Relaxed point defects in GeS2 (P21/c)

Each is one defect in a periodic cell, named by the atoms that it adds and removes. Nearby atoms may have rearranged, and its site needn't be the most stable one. Unless it was free, the lattice is the bulk crystal's, which may come from another functional.

Ta in place of one Ge atom (Ge31S64Ta, charge -2, atomic moments summing to 0.7 μB), loosely relaxed in r2SCAN+rVV10:
96
Lattice="6.5523 0 11.4484 6.886 0 -11.4385 0 16.1224 0" pbc="T T T"
S 7.401 5.456 -10.368
Ge 5.739 4.973 -8.964
S 8.015 10.926 -8.99
Ge 5.816 10.535 -8.93
S 5.748 2.845 -8.374
Ge 8.043 13.046 -8.3
Ge 7.958 2.483 -8.242
S 9.079 4.2 -7.328
S 5.669 6.28 -7.155
S 8.39 0.597 -7.135
S 5.014 9.885 -6.94
S 6.373 13.448 -6.866
S 7.261 2.912 -5.234
S 10.675 2.554 -4.573
S 8.207 6.388 -4.484
S 4.246 2.616 -4.252
S 7.901 9.978 -4.307
S 4.596 12.027 -4.139
S 5.273 15.653 -4.042
S 11.098 8.424 -3.47
S 4.546 8.47 -3.465
Ta 8.483 2.565 -3.42
Ge 2.346 8.052 -3.407
Ge 8.867 8.173 -3.375
Ge 2.356 2.406 -3.129
S 7.848 13.363 -3.073
Ge 5.635 13.707 -3.051
Ge 11.011 0.1 -2.55
Ge 5.925 2.875 -2.615
Ge 11.211 10.452 -2.553
S 8.759 0.452 -2.483
Ge 4.531 10.499 -2.538
Ge 7.886 11.236 -2.484
Ge 7.583 5.717 -2.392
S 2.093 0.343 -2.278
S 5.499 5.109 -2.073
Ge 4.286 0.014 -2.049
S 9.041 4.177 -1.771
S 12.277 1.662 -1.459
S 2.197 3.915 -1.487
S 1.51 7.447 -1.43
S 8.1 7.652 -1.352
S 11.483 14.321 -1.329
S 2.806 10.724 -1.143
S 6.195 10.777 -1.097
S 9.558 10.786 -1.091
S 4.694 14.151 -1.082
S 5.074 1.66 -0.821
S 7.258 5.299 1.131
S 3.957 5.403 1.054
S 10.624 5.397 1.078
S 1.905 1.842 1.196
S 8.585 1.851 1.166
S 7.937 14.363 1.335
S 5.293 8.624 1.388
S 11.942 8.663 1.381
S 1.227 14.361 1.352
S 11.267 12.218 1.539
S 4.497 12.141 1.588
S 11.214 15.722 2.238
S 4.518 15.685 2.253
Ge 2.313 16.094 2.313
Ge 9.012 16.098 2.284
Ge 2.236 5.647 2.449
S 7.886 10.917 2.384
Ge 5.554 4.943 2.527
Ge 8.945 5.598 2.529
Ge 5.693 10.504 2.523
Ge 7.891 13.023 3.105
Ge 7.778 2.464 3.173
Ge 4.505 13.674 3.196
Ge 11.232 13.706 3.181
S 5.579 2.848 3.271
S 8.938 7.638 3.445
S 2.253 7.679 3.392
Ge 4.454 8.002 3.375
Ge 11.137 8.01 3.373
S 8.961 4.093 4.156
S 8.186 0.569 4.28
S 5.51 6.269 4.317
S 4.929 9.851 4.524
S 2.788 13.435 4.597
S 6.228 13.368 4.556
S 9.516 13.418 4.57
S 7.224 2.764 6.901
S 8.49 6.177 6.926
S 5.107 15.451 6.964
S 7.805 9.772 7.084
S 4.393 11.92 7.241
Ge 5.421 3.043 8.24
S 7.687 13.224 8.167
Ge 5.472 13.651 8.197
S 5.437 5.177 8.947
Ge 7.638 5.527 8.913
Ge 7.718 11.121 8.854
S 6.049 10.672 10.265

Ta in place of one Ge atom (Ge31S64Ta, charge +1), loosely relaxed in HSE06:
96
Lattice="6.5523 0 11.4484 6.886 0 -11.4385 0 16.1224 0" pbc="T T T"
S 7.349 5.346 -10.282
S 7.952 10.926 -9.022
Ge 5.685 4.949 -8.863
Ge 5.768 10.526 -8.918
Ge 7.986 13.027 -8.315
Ge 7.898 2.469 -8.247
S 5.71 2.852 -8.157
S 9.018 4.137 -7.269
S 8.318 0.595 -7.126
S 5.622 6.307 -7.116
S 4.979 9.879 -6.937
S 6.303 13.408 -6.914
S 3.977 2.692 -4.59
S 7.298 2.713 -4.584
S 10.703 2.707 -4.583
S 8.681 6.309 -4.417
S 7.827 9.769 -4.362
S 5.323 15.548 -4.298
S 4.619 12.016 -4.144
S 11.346 8.445 -3.551
Ge 2.314 8.121 -3.375
S 4.509 8.495 -3.407
Ge 8.993 2.426 -3.208
Ge 2.282 2.454 -3.172
Ge 5.623 3.093 -3.181
Ta 9.066 8.18 -3.214
S 7.937 13.29 -3.229
Ge 5.721 13.687 -3.161
Ge 11.372 10.49 -2.656
Ge 7.836 11.186 -2.632
S 5.643 5.235 -2.529
Ge 4.522 10.524 -2.518
Ge 7.815 5.564 -2.422
Ge 11.186 0.034 -2.334
Ge 4.5 0.066 -2.322
S 2.314 0.436 -2.252
S 8.997 0.419 -2.273
S 9.003 3.926 -1.559
S 2.285 3.978 -1.576
S 12.255 1.745 -1.381
S 5.577 1.795 -1.397
S 1.481 7.486 -1.412
S 9.509 10.352 -1.388
S 8.22 7.384 -1.204
S 4.949 14.334 -1.182
S 11.611 14.282 -1.218
S 2.833 10.81 -1.114
S 6.251 10.77 -1.15
S 1.81 1.837 1.212
S 8.485 1.825 1.233
S 3.887 5.349 1.17
S 7.175 5.287 1.218
S 10.581 5.347 1.172
S 11.916 8.645 1.408
S 5.218 8.651 1.417
S 1.162 14.385 1.381
S 7.868 14.369 1.402
S 4.475 12.171 1.569
S 11.157 12.157 1.551
S 11.137 15.703 2.242
S 4.432 15.707 2.262
Ge 2.245 16.093 2.334
Ge 8.95 16.083 2.345
Ge 2.163 5.621 2.537
Ge 5.617 10.527 2.549
S 7.801 10.917 2.467
Ge 5.496 4.924 2.63
Ge 8.884 5.592 2.583
Ge 7.718 2.454 3.227
Ge 7.82 13.024 3.155
Ge 4.45 13.688 3.175
Ge 11.154 13.681 3.153
S 5.528 2.835 3.355
S 2.19 7.652 3.432
Ge 4.38 8.014 3.382
Ge 11.094 8.016 3.384
S 8.907 7.634 3.451
S 8.871 4.098 4.201
S 8.157 0.575 4.335
S 5.445 6.309 4.354
S 4.81 9.872 4.52
S 2.734 13.433 4.561
S 6.144 13.418 4.564
S 9.468 13.429 4.573
S 7.129 2.699 6.896
S 8.438 6.275 6.924
S 7.848 9.867 7.116
S 5.114 15.542 7.121
S 4.387 12.031 7.242
S 7.727 13.293 8.163
Ge 5.544 13.679 8.244
Ge 5.455 3.085 8.301
Ge 7.663 5.604 8.903
Ge 7.774 11.2 8.875
S 5.481 5.183 9.012
S 6.068 10.787 10.264

Ta in place of one Ge atom (Ge31S64Ta, atomic moments summing to 0.7 μB), loosely relaxed in HSE06:
96
Lattice="6.5523 0 11.4484 6.886 0 -11.4385 0 16.1224 0" pbc="T T T"
S 7.343 5.329 -10.278
S 7.94 10.928 -9.029
Ge 5.671 4.943 -8.863
Ge 5.754 10.522 -8.931
Ge 7.978 13.025 -8.314
Ge 7.89 2.472 -8.225
S 5.699 2.846 -8.154
S 8.983 4.148 -7.241
S 8.31 0.59 -7.113
S 5.626 6.311 -7.123
S 4.964 9.875 -6.953
S 6.296 13.403 -6.912
S 3.952 2.648 -4.57
S 7.271 2.663 -4.553
S 10.673 2.674 -4.57
S 8.739 6.372 -4.372
S 7.778 9.801 -4.391
S 5.258 15.539 -4.308
S 4.605 12.003 -4.142
S 4.537 8.472 -3.368
Ge 2.338 8.126 -3.344
Ge 2.247 2.446 -3.168
Ge 8.969 2.4 -3.169
Ge 5.597 3.087 -3.152
Ta 9.133 8.301 -3.172
S 7.92 13.344 -3.25
Ge 5.707 13.684 -3.175
Ge 11.45 10.483 -2.69
Ge 7.865 11.211 -2.707
S 5.612 5.182 -2.483
Ge 7.829 5.561 -2.482
Ge 4.575 10.515 -2.507
Ge 4.453 0.048 -2.324
Ge 11.204 0.03 -2.344
S 9.013 0.362 -2.287
S 2.267 0.432 -2.233
S 2.224 3.966 -1.567
S 8.958 3.86 -1.533
S 5.544 1.749 -1.387
S 12.26 1.748 -1.388
S 1.47 7.482 -1.396
S 9.562 10.434 -1.443
S 8.215 7.357 -1.245
S 6.301 10.833 -1.165
S 4.914 14.311 -1.196
S 11.673 14.285 -1.231
S 2.881 10.809 -1.106
S 1.805 1.842 1.231
S 8.472 1.821 1.242
S 3.876 5.313 1.18
S 7.159 5.283 1.216
S 10.575 5.341 1.164
S 5.221 8.641 1.412
S 11.908 8.644 1.393
S 1.152 14.39 1.385
S 7.866 14.368 1.399
S 11.151 12.161 1.541
S 4.479 12.171 1.561
S 11.125 15.699 2.249
S 4.42 15.701 2.268
Ge 2.235 16.095 2.344
Ge 8.939 16.082 2.352
Ge 2.155 5.611 2.546
Ge 5.612 10.517 2.54
S 7.797 10.911 2.456
Ge 5.494 4.921 2.639
Ge 8.873 5.586 2.57
Ge 7.814 13.015 3.145
Ge 7.713 2.454 3.239
Ge 4.443 13.677 3.173
Ge 11.149 13.675 3.152
S 5.526 2.835 3.38
S 8.903 7.627 3.444
S 2.181 7.655 3.407
Ge 4.372 8.012 3.377
Ge 11.089 8.009 3.369
S 8.874 4.1 4.2
S 8.15 0.571 4.344
S 5.429 6.309 4.36
S 4.806 9.872 4.511
S 2.729 13.419 4.561
S 6.144 13.418 4.555
S 9.461 13.418 4.567
S 7.105 2.708 6.893
S 8.443 6.287 6.943
S 7.901 9.883 7.137
S 5.16 15.556 7.116
S 4.463 12.053 7.219
S 4.578 8.457 7.91
S 7.795 13.314 8.142
Ge 5.606 13.686 8.228
Ge 5.423 3.095 8.295
Ge 7.631 5.612 8.906
Ge 7.83 11.23 8.888
S 5.446 5.202 8.984
S 6.113 10.895 10.267

Ta in place of one Ge atom (Ge31S64Ta, charge -1), relaxed in HSE06:
96
Lattice="6.5523 0 11.4484 6.886 0 -11.4385 0 16.1224 0" pbc="T T T"
S 7.293 5.241 -10.296
S 7.936 10.93 -8.977
Ge 5.75 10.518 -8.911
Ge 5.634 4.925 -8.85
Ge 7.848 2.487 -8.162
Ge 7.972 13.019 -8.244
S 5.655 2.845 -8.09
S 8.937 4.195 -7.228
S 5.617 6.316 -7.126
S 8.28 0.61 -7.037
S 4.94 9.854 -6.949
S 6.281 13.407 -6.859
S 9.222 6.853 -4.954
S 3.902 2.576 -4.475
S 10.578 2.581 -4.546
S 8.013 10.064 -4.486
S 7.15 2.467 -4.347
S 5.123 15.455 -4.262
S 4.67 11.881 -4.127
Ta 9.307 8.371 -3.436
Ge 2.375 8.076 -3.287
S 4.584 8.353 -3.263
Ge 2.135 2.406 -3.17
Ge 7.722 5.414 -3.072
S 7.858 13.42 -3.084
Ge 5.631 13.625 -3.119
Ge 8.933 2.382 -3.022
Ge 5.479 3.028 -2.944
Ge 7.958 11.26 -2.653
Ge 4.648 10.419 -2.47
Ge 11.512 10.59 -2.538
Ge 11.276 0.079 -2.282
Ge 4.277 16.083 -2.29
S 2.091 0.378 -2.247
S 9.088 0.324 -2.149
S 5.483 5.006 -2.133
S 8.198 7.326 -1.762
S 8.984 3.955 -1.571
S 2.028 3.89 -1.54
S 12.325 1.832 -1.395
S 1.445 7.438 -1.369
S 5.379 1.569 -1.259
S 9.619 10.54 -1.331
S 6.388 10.728 -1.154
S 4.693 14.19 -1.188
S 11.85 14.36 -1.163
S 2.963 10.769 -1.066
S 3.829 5.204 1.085
S 7.158 5.314 1.128
S 8.514 1.829 1.225
S 10.566 5.326 1.151
S 1.764 1.831 1.299
S 5.271 8.667 1.377
S 11.914 8.652 1.393
S 7.861 14.369 1.41
S 1.142 14.388 1.461
S 4.49 12.196 1.597
S 11.158 12.172 1.572
S 4.398 15.712 2.346
S 11.136 15.7 2.273
Ge 8.945 16.09 2.346
Ge 2.21 16.1 2.429
Ge 5.481 4.916 2.523
Ge 2.139 5.569 2.476
Ge 8.842 5.598 2.522
S 7.796 10.928 2.505
Ge 5.612 10.52 2.553
S 2.14 7.685 3.134
Ge 7.719 2.465 3.21
Ge 7.809 13.037 3.174
Ge 4.43 13.679 3.229
Ge 11.147 13.68 3.187
S 5.532 2.84 3.303
Ge 4.33 8.001 3.291
S 8.88 7.639 3.406
Ge 11.07 7.996 3.354
S 8.838 4.133 4.175
S 8.146 0.589 4.33
S 5.354 6.28 4.267
S 4.748 9.833 4.485
S 2.73 13.385 4.63
S 6.147 13.434 4.594
S 9.457 13.43 4.6
S 7.036 2.744 6.852
S 8.452 6.268 6.971
S 7.989 9.869 7.197
S 5.219 15.593 7.169
S 4.543 12.117 7.321
S 4.788 8.588 8.055
S 7.906 13.306 8.135
Ge 5.339 3.132 8.248
Ge 5.724 13.743 8.282
S 5.36 5.256 8.887
Ge 7.558 5.591 8.901
Ge 7.92 11.236 8.932
S 6.223 11.019 10.362

P in place of one Ge atom (Ge31PS64, charge -1), loosely relaxed in r2SCAN+rVV10:
96
Lattice="6.5523 0 11.4484 6.886 0 -11.4385 0 16.1224 0" pbc="T T T"
S 7.315 5.31 -10.304
Ge 5.64 4.969 -8.868
Ge 5.745 10.529 -8.885
S 7.945 10.898 -8.917
Ge 7.837 2.45 -8.259
Ge 7.954 13.005 -8.211
S 5.647 2.871 -8.134
S 9.041 4.091 -7.33
S 8.22 0.578 -7.107
S 5.589 6.311 -7.1
S 4.916 9.894 -6.898
S 6.242 13.365 -6.824
S 9.559 13.438 -6.745
S 8.693 9.971 -4.791
S 3.988 2.626 -4.657
S 7.344 2.696 -4.666
S 8.769 6.179 -4.733
S 10.746 2.7 -4.605
S 5.374 15.444 -4.324
S 4.384 11.932 -3.862
Ge 9.25 8.098 -3.701
S 7.88 12.932 -3.575
Ge 5.653 3.113 -3.275
S 11.429 8.396 -3.346
Ge 2.337 2.368 -3.181
Ge 9.013 2.477 -3.223
Ge 5.756 13.54 -3.174
Ge 2.464 8.142 -3.145
P 7.709 10.866 -3.034
S 4.629 8.537 -2.925
Ge 7.828 5.682 -2.761
S 5.633 5.261 -2.714
Ge 11.128 10.495 -2.61
Ge 4.642 0.025 -2.333
Ge 11.189 0.041 -2.321
S 8.995 0.464 -2.257
S 2.421 0.361 -2.221
Ge 4.541 10.62 -2.033
S 8.142 7.653 -1.779
S 8.928 4.052 -1.66
S 2.308 3.871 -1.55
S 5.685 1.827 -1.465
S 9.204 10.717 -1.469
S 12.309 1.747 -1.37
S 1.491 7.417 -1.251
S 11.556 14.285 -1.194
S 12.75 10.857 -1.119
S 5.193 14.351 -1.15
S 2.63 10.769 -0.84
S 6.162 11.122 -0.718
S 3.865 5.371 1.09
S 7.168 5.352 1.098
S 10.569 5.364 1.116
S 1.727 1.779 1.191
S 8.528 1.859 1.224
S 5.147 8.691 1.305
S 11.897 8.651 1.423
S 1.116 14.32 1.433
S 7.837 14.397 1.418
S 11.157 12.181 1.569
S 4.522 12.352 1.563
S 11.146 15.71 2.292
Ge 5.597 10.581 2.401
S 4.386 15.752 2.388
Ge 2.186 16.059 2.36
Ge 8.949 16.099 2.35
Ge 5.501 4.985 2.542
Ge 2.153 5.613 2.495
Ge 8.851 5.642 2.507
S 7.806 10.942 2.471
Ge 7.714 2.492 3.213
Ge 7.78 13.041 3.187
Ge 11.124 13.674 3.209
S 5.516 2.887 3.285
Ge 4.355 8.064 3.304
Ge 4.393 13.703 3.299
S 2.153 7.648 3.397
S 8.85 7.674 3.417
Ge 11.051 8.035 3.402
S 8.827 4.18 4.174
S 8.132 0.611 4.341
S 5.456 6.357 4.286
S 4.79 9.938 4.411
S 6.139 13.446 4.643
S 9.428 13.438 4.629
S 7.174 2.627 6.887
S 8.671 6.299 7.069
S 5.147 15.538 7.145
S 4.425 12.015 7.219
S 7.889 9.794 7.292
Ge 5.5 3.07 8.288
S 7.73 13.256 8.268
Ge 5.534 13.634 8.272
S 5.542 5.186 8.959
Ge 7.743 5.58 8.971
Ge 7.685 11.162 9.038

P in place of one Ge atom (Ge31PS64, atomic moments summing to 0.7 μB), loosely relaxed in r2SCAN+rVV10:
96
Lattice="6.5523 0 11.4484 6.886 0 -11.4385 0 16.1224 0" pbc="T T T"
S 7.332 5.267 -10.325
S 7.996 10.942 -9
Ge 5.682 4.954 -8.851
Ge 5.802 10.53 -8.892
Ge 8.008 13.043 -8.27
Ge 7.907 2.498 -8.184
S 5.706 2.865 -8.09
S 9.047 4.202 -7.269
S 8.343 0.62 -7.056
S 5.672 6.313 -7.091
S 5.012 9.889 -6.896
S 6.332 13.414 -6.842
S 8.936 6.658 -4.839
S 10.656 2.627 -4.561
S 3.971 2.662 -4.567
S 7.273 2.831 -4.466
S 8.12 9.781 -4.278
S 5.322 15.539 -4.305
S 4.549 11.982 -4.163
P 9.093 8.104 -3.482
S 4.516 8.443 -3.46
Ge 2.316 8.054 -3.383
S 11.143 8.476 -3.352
S 7.895 13.217 -3.316
Ge 2.242 2.388 -3.195
Ge 5.701 13.643 -3.192
Ge 8.981 2.445 -3.083
Ge 5.537 3.151 -3.06
Ge 7.805 5.474 -2.862
Ge 4.513 10.472 -2.544
Ge 7.923 11.155 -2.497
Ge 11.217 10.534 -2.428
Ge 4.474 0.029 -2.317
Ge 11.156 0.011 -2.306
S 2.264 0.353 -2.28
S 5.551 5.208 -2.286
S 8.957 0.385 -2.221
S 8.249 7.503 -1.718
S 2.206 3.869 -1.548
S 9.076 4.01 -1.55
S 12.292 1.706 -1.374
S 1.509 7.429 -1.389
S 5.529 1.74 -1.335
S 4.92 14.274 -1.194
S 11.612 14.259 -1.185
S 2.818 10.737 -1.126
S 6.217 10.726 -1.144
S 9.534 10.819 -1.017
S 3.884 5.311 1.059
S 7.207 5.367 1.134
S 8.545 1.842 1.203
S 10.6 5.371 1.156
S 1.816 1.859 1.257
S 11.931 8.647 1.429
S 5.263 8.66 1.36
S 1.158 14.411 1.42
S 7.882 14.368 1.396
S 4.497 12.207 1.558
S 11.205 12.191 1.592
S 4.461 15.733 2.299
S 11.179 15.722 2.277
Ge 8.976 16.095 2.332
Ge 2.261 16.116 2.384
Ge 5.51 4.961 2.526
Ge 2.174 5.616 2.452
Ge 5.634 10.533 2.517
S 7.831 10.926 2.464
Ge 8.886 5.631 2.553
Ge 7.732 2.473 3.195
S 2.147 7.713 3.189
Ge 7.845 13.034 3.173
Ge 4.467 13.695 3.202
Ge 11.185 13.7 3.215
S 5.537 2.867 3.276
Ge 4.35 8.03 3.309
Ge 11.112 8.022 3.422
S 8.91 7.658 3.49
S 8.873 4.127 4.18
S 8.147 0.589 4.321
S 5.397 6.309 4.294
S 4.773 9.878 4.48
S 2.763 13.43 4.613
S 6.163 13.398 4.596
S 9.477 13.445 4.621
S 7.093 2.688 6.869
S 8.441 6.188 6.935
S 7.736 9.756 7.128
S 5.073 15.507 7.13
S 4.368 11.95 7.313
S 7.707 13.223 8.15
Ge 5.417 3.063 8.298
Ge 5.514 13.635 8.254
Ge 7.64 5.544 8.929
Ge 7.726 11.124 8.88
S 5.442 5.167 9.022
S 6.078 10.735 10.341

P in place of one Ge atom (Ge63PS128, charge +1), relaxed in r2SCAN+rVV10:
192
Lattice="-13.2715 0 -11.4533 13.6051 0 -11.4336 0.1668 -16.1224 -11.4434" pbc="T T T"
Ge 1.507 -13.658 -31.112
S -0.69 -13.271 -31.024
S 1.935 -15.535 -29.982
S -2.426 -13.406 -27.496
S 4.301 -13.407 -27.492
S 0.908 -13.326 -27.47
S 2.317 -9.717 -27.356
S -1.89 -7.663 -26.337
P 2.637 -8.038 -26.212
Ge -4.14 -13.687 -26.087
Ge 2.603 -13.692 -26.093
Ge -0.796 -13.025 -26.055
Ge 5.945 -13.036 -26.035
S -0.765 -10.872 -25.386
Ge 1.418 -10.553 -25.413
Ge -5.318 -10.535 -25.422
Ge 1.501 -4.976 -25.354
S 5.98 -10.936 -25.304
Ge -8.672 -16.109 -25.228
Ge -1.92 -16.082 -25.22
Ge 4.796 -16.091 -25.209
S 9.333 -15.751 -25.163
S -4.119 -15.717 -25.17
S 2.589 -15.696 -25.142
S -4.137 -12.18 -24.462
S 2.616 -12.148 -24.463
S 1.873 -8.591 -24.357
S -7.564 -14.4 -24.289
S 5.874 -14.367 -24.258
S -0.836 -14.34 -24.278
S -4.911 -8.649 -24.293
S -0.19 -5.388 -23.999
S 3.134 -5.389 -23.916
S -9.233 -10.762 -21.779
S -5.921 -10.789 -21.755
S 0.813 -10.771 -21.76
S 4.211 -10.761 -21.757
S -2.515 -10.75 -21.779
S -11.288 -14.284 -21.67
S -4.582 -14.301 -21.696
S 2.154 -14.294 -21.693
S 8.857 -14.306 -21.674
S 7.522 -10.793 -21.736
S -1.188 -7.478 -21.479
S 5.542 -7.488 -21.467
S 1.493 -1.749 -21.481
S -1.916 -3.942 -21.315
S 4.819 -3.944 -21.31
S -1.937 -0.414 -20.611
Ge 2.591 -0.033 -20.533
Ge -10.942 -10.499 -20.379
Ge -4.222 -10.502 -20.365
Ge 2.505 -10.499 -20.35
S -5.284 -5.214 -20.444
S 1.427 -5.204 -20.445
Ge -7.598 -11.174 -20.333
Ge -0.877 -11.157 -20.34
Ge 5.849 -11.172 -20.309
Ge 12.562 -11.174 -20.311
Ge 9.221 -10.503 -20.346
Ge -0.771 -5.599 -20.343
Ge 5.959 -5.605 -20.334
Ge -5.377 -13.664 -19.7
Ge 1.345 -13.658 -19.701
Ge 8.057 -13.668 -19.681
Ge -5.265 -3.112 -19.719
Ge 1.451 -3.101 -19.715
Ge -1.925 -2.441 -19.683
Ge 4.798 -2.44 -19.679
S -7.576 -13.273 -19.604
S -0.853 -13.266 -19.639
S 5.858 -13.275 -19.595
Ge -8.724 -8.106 -19.522
Ge -2.008 -8.106 -19.486
Ge 4.715 -8.107 -19.474
S -4.209 -8.475 -19.436
S 2.511 -8.468 -19.435
S 9.233 -8.471 -19.427
S -10.956 -11.976 -18.724
S -4.229 -12.002 -18.735
S 2.482 -11.998 -18.723
S 9.2 -12.003 -18.714
S -4.963 -15.544 -18.568
S 1.757 -15.539 -18.572
S -7.642 -9.823 -18.566
S -0.911 -9.829 -18.559
S 8.479 -15.545 -18.546
S 5.796 -9.833 -18.535
S 12.518 -9.825 -18.541
S -8.29 -6.244 -18.378
S -1.567 -6.242 -18.35
S 5.158 -6.242 -18.342
S -6.949 -2.738 -18.297
S -3.631 -2.701 -18.275
S -0.228 -2.734 -18.292
S 3.09 -2.7 -18.274
S 6.496 -2.733 -18.29
S -2.59 -13.458 -16.053
S 4.119 -13.465 -16.046
S -5.992 -13.416 -16.025
S 0.715 -13.411 -16.037
S 7.432 -13.413 -16.022
S -4.64 -9.925 -15.962
S 2.051 -9.898 -15.965
S 8.747 -9.895 -15.967
S -5.352 -6.361 -15.771
S 1.396 -6.311 -15.771
S 8.108 -6.3 -15.779
S -8.016 -0.629 -15.776
S -1.254 -0.575 -15.764
S 5.435 -0.585 -15.762
S -11.995 -6.473 -15.661
S -8.755 -4.183 -15.585
S 11.444 -4.161 -15.61
S -2.017 -4.12 -15.593
S 4.709 -4.135 -15.602
S -2.019 -7.653 -14.898
S 4.685 -7.662 -14.884
Ge -4.21 -8.056 -14.831
Ge 2.483 -8.033 -14.826
Ge 9.172 -8.03 -14.832
S -8.936 -7.703 -14.828
S -5.409 -2.898 -14.721
S 1.341 -2.863 -14.727
S 8.048 -2.861 -14.724
Ge -4.288 -13.715 -14.64
Ge 2.406 -13.703 -14.643
Ge -0.957 -13.032 -14.609
Ge 5.748 -13.044 -14.6
Ge -7.597 -2.489 -14.631
Ge -0.853 -2.463 -14.632
Ge 5.849 -2.471 -14.637
Ge -5.424 -10.558 -13.962
Ge 1.256 -10.54 -13.971
Ge -2.02 -5.625 -13.967
Ge 4.689 -5.631 -13.965
Ge 11.38 -5.637 -13.964
Ge -5.373 -5.005 -14.015
Ge 1.355 -4.966 -14.002
Ge 8.056 -4.961 -14.004
S -0.941 -10.933 -13.881
S 5.762 -10.943 -13.868
Ge -8.778 -5.599 -13.904
Ge -2.068 -16.102 -13.782
S 2.403 -15.736 -13.717
S -4.294 -12.226 -12.998
S 2.4 -12.209 -13.008
S -0.989 -14.38 -12.838
S -5.02 -8.675 -12.833
S 1.663 -8.661 -12.835
S -7.04 -5.459 -12.572
S -3.74 -5.377 -12.564
S 2.987 -5.373 -12.555
S 9.694 -5.368 -12.553
S -0.326 -5.336 -12.576
S 6.388 -5.337 -12.576
S -8.407 -1.857 -12.645
S 11.823 -1.853 -12.642
S -1.643 -1.816 -12.635
S 5.056 -1.836 -12.637
S -2.678 -10.761 -10.32
S 0.629 -10.8 -10.308
S 5.376 -7.48 -10.052
S -5.389 -1.769 -10.056
S 1.34 -1.761 -10.062
S -1.347 -7.484 -10.048
S 8.043 -1.769 -10.036
S -2.076 -3.941 -9.888
S 4.644 -3.939 -9.877
S -8.815 -0.412 -9.17
S -2.103 -0.409 -9.172
S 4.626 -0.409 -9.164
Ge -4.306 -0.043 -9.115
Ge 2.425 -0.04 -9.115
Ge 9.133 -0.047 -9.095
S -5.45 -5.213 -9.002
S 1.271 -5.208 -9.008
Ge -0.926 -5.601 -8.924
Ge 5.791 -5.601 -8.917
Ge -5.432 -3.108 -8.282
Ge 1.289 -3.103 -8.291
Ge -2.092 -2.441 -8.256
Ge 4.635 -2.44 -8.245
Ge -2.171 -8.102 -8.057
S 2.344 -8.465 -8.013
S -1.719 -6.237 -6.923
S -0.39 -2.727 -6.868
S -3.793 -2.696 -6.842
S 2.923 -2.691 -6.842
S -1.406 -0.607 -4.334
S 1.176 -2.949 -3.34
Ge -1.03 -2.49 -3.211

P in place of one Ge atom (Ge31PS64, charge +1), relaxed in HSE06:
96
Lattice="6.5523 0 11.4484 6.886 0 -11.4385 0 16.1224 0" pbc="T T T"
S 7.37 5.348 -10.283
S 7.982 10.938 -8.994
Ge 5.704 4.965 -8.861
Ge 5.799 10.539 -8.892
Ge 7.998 13.039 -8.29
Ge 7.912 2.483 -8.234
S 5.726 2.874 -8.138
S 9.06 4.151 -7.283
S 8.329 0.613 -7.107
S 5.644 6.312 -7.107
S 5.013 9.884 -6.912
S 6.319 13.418 -6.88
S 4.001 2.697 -4.604
S 10.723 2.697 -4.586
S 7.338 2.842 -4.579
S 8.704 6.424 -4.464
S 5.361 15.524 -4.321
S 7.985 9.643 -4.191
S 4.536 12.004 -4.158
S 4.479 8.487 -3.476
Ge 2.295 8.074 -3.399
S 11.033 8.428 -3.365
P 9.013 8.09 -3.315
S 7.888 13.157 -3.337
Ge 2.307 2.415 -3.188
Ge 9.015 2.45 -3.201
Ge 5.627 3.114 -3.18
Ge 5.704 13.64 -3.196
S 5.654 5.249 -2.503
Ge 7.826 5.569 -2.542
Ge 4.47 10.499 -2.549
Ge 11.176 10.521 -2.453
Ge 7.867 11.138 -2.471
Ge 4.54 0.048 -2.35
Ge 11.159 0.022 -2.34
S 2.35 0.393 -2.281
S 8.971 0.438 -2.284
S 2.308 3.919 -1.573
S 9.035 3.994 -1.59
S 8.26 7.525 -1.479
S 12.266 1.712 -1.394
S 5.615 1.783 -1.423
S 1.512 7.437 -1.415
S 4.981 14.316 -1.207
S 11.558 14.275 -1.208
S 2.775 10.749 -1.147
S 6.166 10.726 -1.136
S 9.491 10.726 -1.037
S 3.892 5.39 1.12
S 7.221 5.379 1.145
S 1.817 1.838 1.227
S 8.54 1.822 1.196
S 10.616 5.371 1.157
S 5.215 8.677 1.403
S 11.939 8.661 1.433
S 1.162 14.393 1.404
S 7.877 14.374 1.406
S 4.475 12.192 1.572
S 11.2 12.18 1.582
S 4.441 15.724 2.279
S 11.158 15.713 2.267
Ge 8.97 16.087 2.336
Ge 2.252 16.097 2.354
Ge 5.532 4.977 2.544
Ge 2.189 5.637 2.523
Ge 5.619 10.546 2.544
S 7.805 10.933 2.466
Ge 8.91 5.634 2.55
Ge 7.736 2.475 3.168
S 5.55 2.875 3.233
Ge 7.828 13.036 3.165
Ge 4.455 13.701 3.185
Ge 11.171 13.696 3.188
S 2.2 7.665 3.421
Ge 4.391 8.026 3.366
Ge 11.117 8.028 3.404
S 8.926 7.658 3.458
S 8.863 4.125 4.156
S 8.144 0.607 4.303
S 5.479 6.316 4.304
S 4.816 9.877 4.513
S 2.749 13.443 4.582
S 6.147 13.417 4.574
S 9.469 13.448 4.589
S 7.147 2.665 6.889
S 8.441 6.209 6.926
S 7.726 9.768 7.119
S 5.069 15.489 7.121
S 4.321 11.937 7.315
S 7.649 13.22 8.176
Ge 5.478 3.063 8.296
Ge 5.47 13.626 8.258
Ge 7.686 5.551 8.915
Ge 7.685 11.119 8.866
S 5.503 5.15 9.033
S 6.036 10.65 10.297
